Relaxed surfaces of AgPb3F8 (P4/mbm)

Miller indices refer to the conventional cell with roughly a = 5.8 Å, c = 11.5 Å. A slab's termination, or an adsorbate's site, needn't be the most stable one. Unless it was free, the lattice is the bulk crystal's, which may come from another functional.

A (112) slab (16 Ag, 128 F and 48 Pb atoms), relaxed in r2SCAN+rVV10:
192
Lattice="8.2856 0 0 0 28.4432 0 0 0 27.1349" pbc="T T F"
F 6.214 1.335 7.57
F 6.214 15.556 7.57
F 6.214 8.292 7.798
F 6.214 22.514 7.798
F 4.161 4.648 7.968
F 8.267 4.648 7.968
F 2.071 8.343 8.022
F 4.161 18.87 7.968
F 8.267 18.87 7.968
F 2.071 22.564 8.022
F 2.071 0.605 8.13
F 4.555 11.929 8.051
F 7.873 11.929 8.051
F 2.071 14.827 8.13
F 4.555 26.15 8.051
F 7.873 26.15 8.051
Pb 4.235 2.222 8.507
Pb 8.193 2.222 8.507
Pb 2.071 5.836 8.544
Pb 6.214 5.939 8.525
Pb 4.235 16.444 8.507
Pb 8.193 16.444 8.507
Pb 2.071 20.057 8.544
Pb 6.214 20.161 8.525
Pb 4.165 9.489 8.605
Pb 8.263 9.489 8.605
Ag 2.071 12.877 8.634
Pb 4.165 23.711 8.605
Pb 8.263 23.711 8.605
Ag 2.071 27.098 8.634
Ag 6.214 13.024 8.703
Ag 6.214 27.246 8.703
F 2.071 10.904 9.115
F 2.071 25.126 9.115
F 6.214 3.326 9.4
F 2.071 3.53 9.427
F 4.214 7.135 9.446
F 8.214 7.135 9.446
F 6.214 17.547 9.4
F 2.071 17.751 9.427
F 4.214 21.357 9.446
F 8.214 21.357 9.446
F 4.681 14.215 9.542
F 7.747 14.215 9.542
F 4.681 28.437 9.542
F 7.747 28.437 9.542
F 6.214 10.209 9.894
F 6.214 24.431 9.894
F 2.071 13.268 10.759
F 2.071 27.489 10.759
F 6.214 5.877 10.938
F 2.071 5.957 10.91
F 6.214 20.099 10.938
F 2.071 20.179 10.91
F 0.025 2.277 10.952
F 4.118 2.277 10.952
F 0.513 9.439 10.963
F 3.63 9.439 10.963
F 0.025 16.499 10.952
F 4.118 16.499 10.952
F 0.513 23.661 10.963
F 3.63 23.661 10.963
F 6.214 12.63 11.564
F 6.214 26.852 11.564
Pb 2.071 3.47 11.826
Ag 2.071 10.59 11.829
Pb 2.071 17.691 11.826
Ag 2.071 24.812 11.829
Pb 6.214 3.459 11.876
Pb 4.153 7.117 11.905
Pb 8.275 7.117 11.905
Ag 6.214 10.569 11.95
Pb 0.004 14.062 11.897
Pb 4.139 14.062 11.897
Pb 6.214 17.68 11.876
Pb 4.153 21.339 11.905
Pb 8.275 21.339 11.905
Ag 6.214 24.79 11.95
Pb 0.004 28.283 11.897
Pb 4.139 28.283 11.897
F 6.214 8.505 12.321
F 6.214 22.727 12.321
F 6.214 1.096 12.642
F 6.214 15.318 12.642
F 2.071 1.115 12.73
F 0.007 4.724 12.658
F 4.135 4.724 12.658
F 0.529 11.708 12.712
F 3.613 11.708 12.712
F 2.071 15.336 12.73
F 0.007 18.945 12.658
F 4.135 18.945 12.658
F 0.529 25.929 12.712
F 3.613 25.929 12.712
F 2.071 7.957 13.097
F 2.071 22.178 13.097
F 6.214 10.832 14.038
F 6.214 25.054 14.038
F 6.214 3.452 14.405
F 4.672 7.081 14.422
F 7.756 7.081 14.422
F 6.214 17.674 14.405
F 4.672 21.303 14.422
F 7.756 21.303 14.422
F 2.071 3.471 14.493
F 4.15 14.065 14.477
F 8.278 14.065 14.477
F 2.071 17.692 14.493
F 4.15 28.287 14.477
F 8.278 28.287 14.477
F 2.071 10.283 14.813
F 2.071 24.505 14.813
Pb 4.146 4.727 15.238
Pb 8.282 4.727 15.238
Ag 2.071 8.22 15.185
Pb 0.01 11.671 15.23
Pb 4.133 11.671 15.23
Pb 4.146 18.949 15.238
Pb 8.282 18.949 15.238
Ag 2.071 22.441 15.185
Pb 0.01 25.893 15.23
Pb 4.133 25.893 15.23
Pb 2.071 1.108 15.259
Pb 6.214 1.097 15.309
Ag 6.214 8.198 15.305
Pb 2.071 15.33 15.259
Pb 6.214 15.319 15.309
Ag 6.214 22.42 15.305
F 2.071 6.159 15.571
F 2.071 20.38 15.571
F 4.168 2.29 16.183
F 8.261 2.29 16.183
F 4.655 9.35 16.172
F 7.773 9.35 16.172
F 6.214 12.832 16.225
F 2.071 12.912 16.197
F 4.168 16.511 16.183
F 8.261 16.511 16.183
F 4.655 23.571 16.172
F 7.773 23.571 16.172
F 2.071 27.133 16.197
F 6.214 27.053 16.225
F 6.214 5.521 16.376
F 6.214 19.742 16.376
F 2.071 8.579 17.241
F 2.071 22.801 17.241
F 0.538 4.573 17.593
F 3.604 4.573 17.593
F 0.538 18.795 17.593
F 3.604 18.795 17.593
F 6.214 1.037 17.708
F 2.071 1.241 17.735
F 0.071 11.654 17.689
F 4.072 11.654 17.689
F 6.214 15.259 17.708
F 2.071 15.463 17.735
F 0.071 25.875 17.689
F 4.072 25.875 17.689
F 6.214 7.884 18.02
F 6.214 22.106 18.02
Ag 2.071 5.765 18.432
Ag 2.071 19.986 18.432
Ag 6.214 5.912 18.501
Pb 0.023 9.3 18.53
Pb 4.12 9.3 18.53
Ag 6.214 20.134 18.501
Pb 0.023 23.521 18.53
Pb 4.12 23.521 18.53
Pb 0.092 2.345 18.628
Pb 4.051 2.345 18.628
Pb 2.071 12.85 18.61
Pb 6.214 12.953 18.591
Pb 0.092 16.567 18.628
Pb 4.051 16.567 18.628
Pb 2.071 27.071 18.61
Pb 6.214 27.175 18.591
F 6.214 3.962 19.005
F 6.214 18.183 19.005
F 0.412 6.86 19.084
F 3.73 6.86 19.084
F 6.214 10.446 19.113
F 0.412 21.082 19.084
F 3.73 21.082 19.084
F 6.214 24.667 19.113
F 0.019 14.141 19.166
F 4.124 14.141 19.166
F 0.019 28.362 19.166
F 4.124 28.362 19.166
F 2.071 10.496 19.336
F 2.071 24.718 19.336
F 2.071 3.233 19.564
F 2.071 17.454 19.564

A (112) slab (16 Ag, 128 F and 48 Pb atoms), relaxed in r2SCAN+rVV10:
192
Lattice="8.2856 0 0 0 28.4432 0 0 0 28.6418" pbc="T T F"
F 6.214 5.567 7.46
F 6.214 19.789 7.46
F 2.071 1.008 8.547
F 2.071 15.23 8.547
F 6.214 1.054 8.714
F 6.214 15.276 8.714
F 4.153 11.652 8.833
F 8.276 11.652 8.833
F 4.153 25.874 8.833
F 8.276 25.874 8.833
F 0.477 4.598 9.076
F 3.666 4.598 9.076
F 0.477 18.82 9.076
F 3.666 18.82 9.076
Pb 4.238 9.301 9.338
Pb 8.191 9.301 9.338
Pb 2.071 12.99 9.284
Pb 6.214 12.951 9.323
Pb 4.238 23.523 9.338
Pb 8.191 23.523 9.338
Pb 2.071 27.211 9.284
Pb 6.214 27.172 9.323
Pb 4.156 2.299 9.356
Pb 8.272 2.299 9.356
Ag 6.214 5.703 9.422
Pb 4.156 16.52 9.356
Pb 8.272 16.52 9.356
Ag 6.214 19.924 9.422
F 6.214 7.881 9.464
F 6.214 22.102 9.464
Ag 2.071 5.75 9.651
Ag 2.071 19.972 9.652
F 6.214 3.574 9.895
F 6.214 17.795 9.895
F 2.071 10.137 10.117
F 6.214 10.445 10.13
F 2.071 24.358 10.117
F 6.214 24.667 10.13
F 0.056 14.096 10.237
F 4.087 14.096 10.237
F 0.056 28.318 10.237
F 4.087 28.318 10.237
F 0.604 7.118 10.266
F 3.538 7.118 10.266
F 0.604 21.34 10.266
F 3.538 21.34 10.266
F 2.071 2.819 10.706
F 2.071 17.041 10.706
F 6.214 5.898 11.556
F 6.214 20.119 11.556
F 4.226 9.356 11.657
F 8.202 9.356 11.657
F 2.071 12.84 11.698
F 6.214 12.923 11.699
F 4.226 23.578 11.657
F 8.202 23.578 11.657
F 2.071 27.061 11.698
F 6.214 27.145 11.699
F 4.656 2.175 11.753
F 7.773 2.175 11.753
F 4.656 16.396 11.753
F 7.773 16.396 11.753
F 2.071 5.382 12.297
F 2.071 19.604 12.297
Ag 6.214 3.372 12.553
Pb 4.18 6.799 12.618
Pb 8.249 6.799 12.618
Pb 2.071 10.452 12.586
Ag 6.214 17.594 12.553
Pb 4.18 21.02 12.618
Pb 8.249 21.02 12.618
Pb 2.071 24.674 12.586
Ag 2.071 3.311 12.718
Pb 6.214 10.497 12.691
Pb 0.017 14.117 12.678
Pb 4.126 14.117 12.678
Ag 2.071 17.532 12.718
Pb 6.214 24.718 12.691
Pb 0.017 28.339 12.678
Pb 4.126 28.339 12.678
F 2.071 1.257 13.17
F 2.071 15.479 13.17
F 4.65 4.486 13.436
F 7.778 4.486 13.436
F 2.071 8.1 13.398
F 4.65 18.708 13.436
F 7.778 18.708 13.436
F 2.071 22.321 13.398
F 6.214 8.106 13.473
F 0.011 11.686 13.468
F 4.132 11.686 13.468
F 6.214 22.328 13.473
F 0.011 25.908 13.468
F 4.132 25.908 13.468
F 6.214 0.657 13.851
F 6.214 14.879 13.85
F 2.071 3.649 14.791
F 2.071 17.871 14.791
F 4.154 6.842 15.174
F 8.275 6.842 15.174
F 2.071 10.422 15.169
F 6.214 10.429 15.244
F 0.507 14.042 15.205
F 3.636 14.042 15.205
F 4.154 21.064 15.174
F 8.275 21.064 15.174
F 2.071 24.644 15.169
F 6.214 24.65 15.244
F 0.507 28.264 15.205
F 3.636 28.264 15.205
F 6.214 3.05 15.472
F 6.214 17.271 15.472
Ag 6.214 0.996 15.924
Ag 6.214 15.218 15.924
Pb 4.159 4.411 15.964
Pb 8.269 4.411 15.964
Pb 2.071 8.032 15.951
Pb 0.037 11.73 16.023
Pb 4.106 11.73 16.023
Pb 4.159 18.633 15.964
Pb 8.269 18.633 15.964
Pb 2.071 22.253 15.951
Pb 0.037 25.951 16.023
Pb 4.106 25.951 16.023
Ag 2.071 0.935 16.089
Pb 6.214 8.076 16.056
Ag 2.071 15.156 16.089
Pb 6.214 22.298 16.056
F 6.214 13.146 16.344
F 6.214 27.368 16.344
F 0.513 2.132 16.889
F 3.63 2.132 16.889
F 2.071 5.605 16.943
F 6.214 5.689 16.944
F 0.513 16.354 16.889
F 3.63 16.354 16.889
F 2.071 19.827 16.943
F 6.214 19.911 16.944
F 0.084 9.172 16.984
F 4.059 9.172 16.984
F 0.084 23.394 16.984
F 4.059 23.394 16.984
F 2.071 12.631 17.086
F 2.071 26.853 17.086
F 6.214 1.488 17.936
F 6.214 15.709 17.936
F 4.198 4.432 18.405
F 8.23 4.432 18.405
F 4.747 11.411 18.376
F 7.681 11.411 18.376
F 4.198 18.654 18.405
F 8.23 18.654 18.405
F 4.747 25.632 18.376
F 7.681 25.632 18.376
F 2.071 8.084 18.512
F 6.214 8.392 18.525
F 2.071 22.305 18.512
F 6.214 22.613 18.525
F 2.071 0.733 18.747
F 2.071 14.955 18.747
Ag 6.214 12.779 18.99
Ag 6.214 27 18.99
F 2.071 10.648 19.178
Ag 2.071 12.826 19.22
F 2.071 24.869 19.178
Ag 2.071 27.047 19.22
Pb 0.013 2.008 19.286
Pb 4.129 2.008 19.286
Pb 2.071 5.578 19.318
Pb 0.095 9.227 19.303
Pb 4.048 9.227 19.303
Pb 0.013 16.23 19.286
Pb 4.129 16.23 19.286
Pb 2.071 19.799 19.318
Pb 0.095 23.449 19.303
Pb 4.048 23.449 19.303
Pb 6.214 5.539 19.357
Pb 6.214 19.76 19.357
F 4.62 13.93 19.566
F 7.809 13.93 19.566
F 4.62 28.152 19.566
F 7.809 28.152 19.566
F 0.01 6.876 19.809
F 4.133 6.876 19.809
F 0.01 21.098 19.809
F 4.133 21.098 19.809
F 2.071 3.253 19.927
F 2.071 17.474 19.927
F 6.214 3.299 20.095
F 6.214 17.52 20.095
F 2.071 12.961 21.182
F 2.071 27.183 21.182

A (101) slab (8 Ag, 64 F and 24 Pb atoms), relaxed in r2SCAN+rVV10:
96
Lattice="11.7176 0 0 0 12.9587 0 0 0 25.4563" pbc="T T F"
F 2.032 3.814 7.421
F 7.891 3.814 7.421
Pb 0.108 2.489 7.741
Pb 5.966 2.489 7.741
F 1.487 0.761 8.167
F 7.346 0.761 8.167
F 4.639 0.636 8.439
F 10.498 0.636 8.439
F 1.626 6.517 8.681
F 7.484 6.517 8.681
Pb 0.004 11.482 8.925
Pb 5.863 11.482 8.925
Ag 2.836 4.889 8.989
Ag 8.694 4.889 8.989
F 4.183 3.287 9.301
F 10.042 3.287 9.301
F 1.357 9.577 9.643
F 4.483 9.643 9.574
F 7.216 9.577 9.643
F 10.342 9.643 9.574
F 1.01 2.924 9.82
F 6.868 2.924 9.82
Pb 2.986 1.181 10.079
Pb 8.845 1.181 10.079
Pb 0.061 7.575 10.125
Pb 5.92 7.575 10.125
F 3.909 5.849 10.512
F 9.768 5.849 10.512
F 1.398 12.164 10.637
F 7.257 12.164 10.637
F 4.462 12.109 10.704
F 10.321 12.109 10.704
F 0.978 5.491 11.262
F 6.837 5.491 11.262
Pb 2.952 10.091 11.356
Pb 8.811 10.091 11.356
Ag 5.791 3.695 11.493
Ag 11.65 3.695 11.493
F 4.756 1.903 11.771
F 10.615 1.903 11.771
F 1.463 8.127 11.964
F 7.322 8.126 11.964
F 4.375 8.17 12.125
F 10.234 8.17 12.125
F 1.816 1.588 12.323
F 7.674 1.588 12.323
Pb 2.918 6.189 12.703
Pb 8.776 6.189 12.703
Pb 0.033 12.857 12.783
Pb 5.892 12.857 12.783
F 4.66 4.438 13.085
F 10.519 4.438 13.085
F 1.468 10.872 13.409
F 7.326 10.872 13.409
F 4.364 10.937 13.532
F 10.223 10.937 13.532
F 1.737 4.11 13.666
F 7.596 4.11 13.666
Ag 2.86 2.379 13.961
Ag 8.718 2.379 13.961
Pb 0.019 8.961 14.137
Pb 5.878 8.961 14.137
F 4.02 0.662 14.282
F 9.879 0.662 14.282
F 1.508 6.951 14.769
F 7.367 6.951 14.769
F 1.198 0.483 14.855
F 7.057 0.483 14.855
F 4.303 6.86 14.858
F 10.162 6.86 14.858
Pb 0.01 4.894 15.384
Pb 5.868 4.894 15.384
Pb 3.022 11.464 15.372
Pb 8.881 11.464 15.372
F 3.817 3.255 15.645
F 9.676 3.255 15.645
F 4.223 9.429 15.803
F 10.081 9.429 15.803
F 1.533 9.388 15.939
F 7.392 9.388 15.939
Ag 5.766 1.081 16.388
Ag 11.625 1.081 16.388
F 1.06 2.856 16.382
F 6.918 2.856 16.382
F 5.008 12.128 16.452
F 10.866 12.128 16.452
Pb 2.902 7.56 16.555
Pb 8.761 7.56 16.555
F 1.72 5.428 16.978
F 7.579 5.428 16.978
F 4.483 5.25 17.356
F 10.342 5.25 17.356
Pb 2.996 3.587 17.748
Pb 8.855 3.587 17.748
F 4.547 1.799 17.881
F 10.406 1.799 17.881

A (111) slab (8 Ag, 64 F and 24 Pb atoms), relaxed in r2SCAN+rVV10 with the first 44 atoms held:
96
Lattice="8.2856 0 0 -4.1428 12.2787 0 0 0 30.024" pbc="T T F"
Pb 0 5.442 11.633
Pb 4.143 5.442 11.633
F -2.071 6.925 11.564
F 0.023 0.546 12.079
F 4.119 0.546 12.079
F -2.071 9.627 12.532
Pb 2.071 1.946 12.58
Pb 6.214 1.946 12.58
F 2.071 6.544 12.628
F 0.023 3.346 13.082
F 4.119 3.346 13.082
Pb 0 10.729 13.528
Pb 4.143 10.729 13.528
F 2.071 9.245 13.596
F -0.565 6.036 14.046
F 4.708 6.036 14.046
F 2.071 12.134 14.007
F -2.071 12.118 14.05
Ag -2.071 7.386 14.53
Ag 2.071 7.386 14.53
F 6.214 2.654 15.01
F -0.565 8.737 15.014
F 4.708 8.737 15.014
F 2.071 2.639 15.054
Pb 0 4.044 15.533
Pb 4.143 4.044 15.533
F 2.071 5.527 15.464
F 0.023 11.427 15.978
F 4.119 11.427 15.978
F 2.071 8.229 16.432
Pb 2.071 0.548 16.48
Pb 6.214 0.548 16.48
F 6.214 5.146 16.528
F -0.023 1.948 16.982
F 4.166 1.948 16.982
Pb 0 9.331 17.427
Pb 4.143 9.331 17.427
F -2.071 7.848 17.496
F 0.565 4.638 17.946
F 3.578 4.638 17.946
F -2.071 10.736 17.906
F 2.071 10.721 17.95
Ag 2.071 5.989 18.43
Ag 6.214 5.989 18.43
F 6.214 5.399 7.343
F 2.071 5.507 7.485
Pb 0.096 6.827 7.872
Pb 4.047 6.827 7.872
F 2.071 8.155 8.05
F -0.018 2.036 8.446
F 4.161 2.036 8.446
Pb 2.071 3.252 8.726
Pb 6.214 3.446 8.652
F -2.071 7.883 8.752
F 2.071 11.084 8.952
F -0.033 4.876 9.205
F 4.176 4.876 9.205
F -2.071 10.689 9.74
Pb 0.091 12.131 9.68
Pb 4.052 12.131 9.68
F 0.496 7.419 10.13
F 3.646 7.419 10.13
F 2.071 1.361 10.208
F 6.214 1.17 10.273
Ag 2.071 8.844 10.481
Ag -2.071 8.803 10.616
F 6.214 4.021 11.029
F 2.071 4.058 10.979
F 0.554 10.145 11.149
F 3.589 10.145 11.149
F 2.071 1.2 18.839
F 6.214 1.181 18.882
F 0.519 7.35 18.96
F 3.624 7.35 18.96
Pb 0.014 2.578 19.44
Pb 4.129 2.578 19.44
F 6.214 4.127 19.374
F -0.027 9.988 19.796
F 4.169 9.988 19.796
F 2.071 3.487 20.325
F -2.071 6.904 20.306
Pb -2.071 11.403 20.324
Pb 2.071 11.454 20.317
F 0.01 0.456 20.636
F 4.133 0.456 20.636
F 2.071 6.617 21.168
Pb 0.023 8 21.235
Pb 4.119 8 21.235
F 2.071 9.327 21.612
F -2.071 9.333 21.677
F -0.634 3.387 21.759
F 4.777 3.387 21.759
Ag 6.214 4.655 22.139
Ag 2.071 4.663 22.187
F -0.625 5.9 22.575
F 4.768 5.9 22.575

A (102) slab (12 Ag, 96 F and 36 Pb atoms), relaxed in r2SCAN+rVV10:
144
Lattice="11.7176 0 0 5.8588 16.4592 0 0 0 25.2814" pbc="T T F"
F 6.735 9.035 7.384
F 12.594 9.035 7.384
F 5.339 11.527 7.396
F 11.198 11.527 7.396
Pb 8.978 12.195 7.574
Pb 14.837 12.195 7.574
F 10.175 14.237 7.599
F 16.034 14.237 7.599
Pb 8.871 16.306 7.6
Pb 14.73 16.306 7.6
F 1.577 2.211 7.652
F 7.436 2.211 7.652
F 7.533 14.294 7.668
F 13.392 14.294 7.668
F 4.276 2.031 7.805
F 10.135 2.031 7.805
Pb 3.046 4.031 7.797
Pb 8.905 4.031 7.797
F 7.062 5.968 7.93
F 12.921 5.968 7.93
Ag 8.214 7.831 8.071
Ag 14.073 7.831 8.071
F 3.424 9.616 8.574
F 9.282 9.616 8.574
F 3.778 6.547 8.752
F 9.637 6.547 8.752
Pb 5.744 10.177 9.201
Pb 11.602 10.177 9.201
F 4.929 4.132 9.293
F 10.788 4.132 9.293
Pb 5.956 14.17 9.428
Pb 11.815 14.17 9.428
F 10.303 16.287 9.432
F 16.162 16.287 9.432
F 7.517 16.355 9.443
F 13.376 16.355 9.443
Pb 5.953 1.93 9.543
Pb 11.812 1.93 9.543
F 7.343 12.085 9.487
F 13.202 12.085 9.487
F 10.087 12.303 9.601
F 15.946 12.303 9.601
Ag 5.921 5.947 9.718
Ag 11.78 5.947 9.718
F 2.046 3.801 9.82
F 7.905 3.801 9.82
F 6.73 7.797 10.19
F 12.589 7.797 10.19
F 4.113 2.162 11.344
F 9.972 2.162 11.344
F 4.814 5.966 11.488
F 10.673 5.966 11.488
Pb 2.951 8.002 11.61
Pb 8.81 8.002 11.61
F 4.382 10.107 11.589
F 10.241 10.107 11.589
Ag 3.065 3.929 11.694
Ag 8.924 3.929 11.694
F 7.469 10.058 11.691
F 13.328 10.058 11.691
Pb 8.791 12.137 11.712
Pb 14.65 12.137 11.712
F 7.328 14.36 11.678
F 13.187 14.36 11.678
Pb 8.875 16.361 11.728
Pb 14.733 16.361 11.728
F 1.2 1.66 11.827
F 7.059 1.66 11.827
F 10.326 14.291 11.757
F 16.185 14.291 11.757
F 7.8 5.68 11.959
F 13.659 5.68 11.959
F 4.86 0.145 13.348
F 10.719 0.145 13.348
F 4.167 4.087 13.478
F 10.026 4.087 13.478
F 7.41 7.949 13.489
F 13.269 7.949 13.489
Pb 5.877 10.068 13.549
Pb 11.735 10.068 13.549
Ag 5.996 1.877 13.63
Ag 11.855 1.877 13.63
Pb 5.94 5.871 13.618
Pb 11.799 5.871 13.618
F 4.388 7.866 13.6
F 10.247 7.866 13.6
F 4.552 12.148 13.597
F 10.411 12.148 13.597
Pb 5.869 14.267 13.645
Pb 11.728 14.267 13.645
F 7.31 12.111 13.704
F 13.168 12.111 13.704
F 7.113 3.609 13.901
F 12.972 3.609 13.901
F 7.741 16.37 13.887
F 13.6 16.37 13.887
F 9.593 14.389 14.984
F 15.452 14.389 14.984
F 5.096 2.263 15.537
F 10.954 2.263 15.537
F 7.186 10.017 15.728
F 13.044 10.017 15.728
Pb 3.024 3.81 15.788
Pb 8.883 3.81 15.788
F 4.552 5.869 15.842
F 10.411 5.869 15.842
Pb 2.983 8.007 15.837
Pb 8.842 8.007 15.837
F 4.433 10.028 15.807
F 10.292 10.028 15.807
Ag 8.594 16.06 15.763
Ag 14.453 16.06 15.763
F 7.348 5.933 15.882
F 13.207 5.933 15.882
Pb 8.762 12.048 15.902
Pb 14.621 12.048 15.902
F 7.11 13.732 16.197
F 12.969 13.732 16.197
F 6.041 16.255 16.335
F 11.9 16.255 16.335
F 2.161 1.552 16.417
F 8.02 1.552 16.417
Ag 5.367 14.443 17.049
Ag 11.226 14.443 17.049
F 4.828 12.472 17.436
F 10.687 12.472 17.436
F 7.175 3.78 17.529
F 13.034 3.78 17.529
Pb 5.933 1.873 17.594
Pb 11.792 1.873 17.594
F 9.485 15.533 17.586
F 15.344 15.533 17.586
F 4.445 3.756 17.717
F 10.304 3.756 17.717
Pb 5.889 5.97 17.725
Pb 11.748 5.97 17.725
F 4.468 7.878 17.665
F 10.327 7.878 17.665
F 7.207 8.055 17.662
F 13.066 8.055 17.662
Pb 5.957 10.093 17.731
Pb 11.816 10.093 17.731
F 7.909 11.277 17.916
F 13.768 11.277 17.916

A (001) slab (4 Ag, 32 F and 12 Pb atoms), relaxed in r2SCAN+rVV10:
48
Lattice="8.2856 0 0 0 8.2856 0 0 0 25.9787" pbc="T T F"
Pb 2.071 2.071 7.559
Pb 6.214 6.214 7.559
F 0.13 2.071 8.701
F 4.012 2.071 8.701
F 4.273 6.214 8.701
F 8.155 6.214 8.701
F 2.071 0.206 8.774
F 2.071 3.936 8.774
F 6.214 4.349 8.774
F 6.214 8.079 8.774
Pb 0 0 10.2
Pb 4.143 0 10.2
Pb 0 4.143 10.2
Pb 4.143 4.143 10.2
F 6.214 0.544 11.553
F 0.533 2.071 11.569
F 3.61 2.071 11.569
F 6.214 3.599 11.553
F 2.071 4.687 11.553
F 4.676 6.214 11.569
F 7.753 6.214 11.569
F 2.071 7.741 11.553
Ag 2.071 2.071 12.992
Ag 6.214 2.071 12.987
Ag 2.071 6.214 12.987
Ag 6.214 6.214 12.992
F 6.214 0.533 14.41
F 0.544 2.071 14.426
F 3.599 2.071 14.426
F 6.214 3.61 14.41
F 2.071 4.676 14.41
F 4.687 6.214 14.426
F 7.741 6.214 14.426
F 2.071 7.753 14.41
Pb 0 0 15.779
Pb 4.143 0 15.779
Pb 0 4.143 15.779
Pb 4.143 4.143 15.779
F 4.35 2.071 17.203
F 8.078 2.071 17.203
F 0.208 6.214 17.203
F 3.935 6.214 17.203
F 6.214 0.129 17.279
F 6.214 4.013 17.279
F 2.071 4.272 17.279
F 2.071 8.156 17.279
Pb 6.214 2.071 18.42
Pb 2.071 6.214 18.42

A (101) slab (12 Ag, 96 F and 36 Pb atoms), relaxed in r2SCAN+rVV10 with the first 64 atoms held:
144
Lattice="11.7176 0 0 0 12.9587 0 0 0 30.6822" pbc="T T F"
F 1.481 8.186 12.041
F 7.34 8.186 12.041
F 4.411 8.171 12.071
F 10.269 8.171 12.071
F 1.864 1.565 12.436
F 7.723 1.565 12.436
Pb 2.929 6.192 12.691
Pb 8.788 6.192 12.691
Pb 0 12.817 12.765
Pb 5.859 12.817 12.765
F 4.794 4.486 13.021
F 10.652 4.486 13.021
F 1.481 10.838 13.386
F 4.411 10.824 13.415
F 7.34 10.838 13.386
F 10.269 10.824 13.415
F 1.864 4.125 13.733
F 7.723 4.125 13.733
Ag 2.929 2.363 14.035
Ag 8.788 2.363 14.035
Pb 0 8.843 14.035
Pb 5.859 8.843 14.035
F 3.995 0.602 14.336
F 9.853 0.602 14.336
F 4.378 6.847 14.684
F 10.236 6.847 14.684
F 1.448 6.862 14.654
F 7.307 6.862 14.654
F 1.065 0.241 15.049
F 6.924 0.241 15.049
Pb 0 4.868 15.304
Pb 5.859 4.868 15.304
Pb 2.929 11.493 15.378
Pb 8.788 11.493 15.378
F 3.995 3.162 15.633
F 9.853 3.162 15.633
F 1.448 9.514 15.999
F 4.378 9.499 16.028
F 7.307 9.514 15.999
F 10.236 9.499 16.028
F 1.065 2.8 16.346
F 6.924 2.8 16.346
Ag 0 1.039 16.648
Ag 5.859 1.039 16.648
Pb 2.929 7.518 16.648
Pb 8.788 7.518 16.648
F 4.794 12.236 16.949
F 10.652 12.236 16.949
F 1.481 5.537 17.267
F 4.411 5.523 17.297
F 7.34 5.537 17.267
F 10.269 5.523 17.297
F 1.864 11.875 17.662
F 7.723 11.875 17.662
Pb 2.929 3.543 17.917
Pb 8.788 3.543 17.917
Pb 0 10.169 17.991
Pb 5.859 10.169 17.991
F 4.794 1.837 18.246
F 10.652 1.837 18.246
F 1.481 8.19 18.611
F 4.411 8.175 18.641
F 7.34 8.19 18.611
F 10.269 8.175 18.641
F 2.083 3.749 7.406
F 7.935 3.76 7.405
Pb 0.135 2.467 7.726
Pb 5.992 2.469 7.727
F 1.512 0.743 8.179
F 7.371 0.745 8.178
F 4.649 0.647 8.467
F 10.509 0.646 8.466
F 1.582 6.459 8.6
F 7.451 6.469 8.605
Ag 2.863 4.889 8.944
Ag 8.723 4.891 8.945
Pb 0.037 11.48 8.923
Pb 5.895 11.481 8.923
F 4.228 3.303 9.309
F 10.083 3.299 9.305
F 1.388 9.584 9.615
F 4.531 9.645 9.567
F 7.245 9.585 9.615
F 10.39 9.643 9.568
F 1.058 2.9 9.796
F 6.919 2.899 9.797
Pb 3.008 1.197 10.105
Pb 8.867 1.196 10.104
Pb 0.095 7.582 10.097
Pb 5.954 7.583 10.097
F 3.925 5.932 10.412
F 9.79 5.925 10.416
F 4.481 12.122 10.716
F 10.341 12.121 10.716
F 1.395 12.182 10.658
F 7.252 12.182 10.658
F 1.024 5.49 11.214
F 6.882 5.49 11.213
Ag 5.853 3.684 11.445
Ag 11.711 3.685 11.444
Pb 2.979 10.114 11.369
Pb 8.838 10.114 11.369
F 4.806 1.897 11.768
F 10.664 1.898 11.768
F 1.876 1.505 18.914
F 7.734 1.504 18.916
Ag 2.925 12.677 19.237
Ag 8.78 12.675 19.239
Pb 0.05 6.247 19.312
Pb 5.909 6.247 19.313
F 3.953 10.872 19.473
F 9.813 10.871 19.47
F 1.55 4.238 19.966
F 4.322 4.178 20.025
F 7.412 4.241 19.966
F 10.183 4.179 20.024
F 0.998 10.429 20.27
F 6.874 10.446 20.261
Pb 0.078 2.205 20.577
Pb 5.938 2.207 20.579
Pb 3.026 8.777 20.585
Pb 8.885 8.78 20.585
F 3.989 0.505 20.885
F 9.842 0.504 20.887
F 1.602 6.715 21.115
F 7.461 6.718 21.114
F 4.315 6.774 21.065
F 10.177 6.777 21.067
F 1.299 0.099 21.374
F 7.149 0.107 21.383
Ag 5.796 11.466 21.734
Ag 11.651 11.471 21.737
Pb 2.965 4.88 21.76
Pb 8.826 4.882 21.76
F 4.541 9.873 22.068
F 10.373 9.898 22.082
F 1.72 2.754 22.214
F 7.58 2.758 22.216
F 4.444 2.655 22.507
F 10.302 2.661 22.504
Pb 3.061 0.933 22.955
Pb 8.923 0.938 22.958
F 4.993 12.583 23.275
F 10.869 12.609 23.275
